Relaxed structures: Fm-3m Ca(110) on Pm-3m TlBr(110)

1 cell of Ca(110) on 1 of TlBr(110), with [1-10] along [001]; the film is strained by +0.6% and +0.6% in the plane and −0.1% along its normal. The learned potential PET-MAD placed the film on the substrate, for up to three pairs of terminations. DFT then relaxed up to 6 Å on each side of the interface, with the rest of the substrate held and the rest of the film rigid, and the same atoms of each slab alone.

The interface (Br7Ca6Tl7), relaxed in r2SCAN+rVV10:
20
Lattice="3.9523 0 0 0 5.5893 0 0 0 43.2" pbc="T T F"
Br 1.959 2.802 7.236
Tl 3.936 5.584 7.23
Br 1.966 0.004 9.972
Tl 3.947 2.798 9.981
Tl 0 0 12.853
Br 1.976 2.795 12.853
Br 1.976 0 15.647
Tl 0 2.795 15.647
Tl 0 0 18.442
Br 1.976 2.795 18.442
Tl 3.944 2.182 21.11
Br 1.965 5.299 21.6
Tl 3.93 3.937 23.684
Br 1.952 2.014 26.02
Ca 1.95 4.834 26.318
Ca 3.927 2.028 28.352
Ca 1.949 4.823 30.282
Ca 3.921 2.022 32.236
Ca 1.938 4.811 34.17
Ca 3.908 2.016 36.048

The strained slab of Fm-3m Ca(110) alone (Ca6), relaxed in r2SCAN+rVV10:
6
Lattice="3.9523 0 0 0 5.5893 0 0 0 23.04" pbc="T T F"
Ca 1.92 4.808 6.738
Ca 3.903 2.014 8.604
Ca 1.935 4.814 10.522
Ca 3.916 2.016 12.49
Ca 1.933 4.804 14.423
Ca 3.903 2.01 16.302
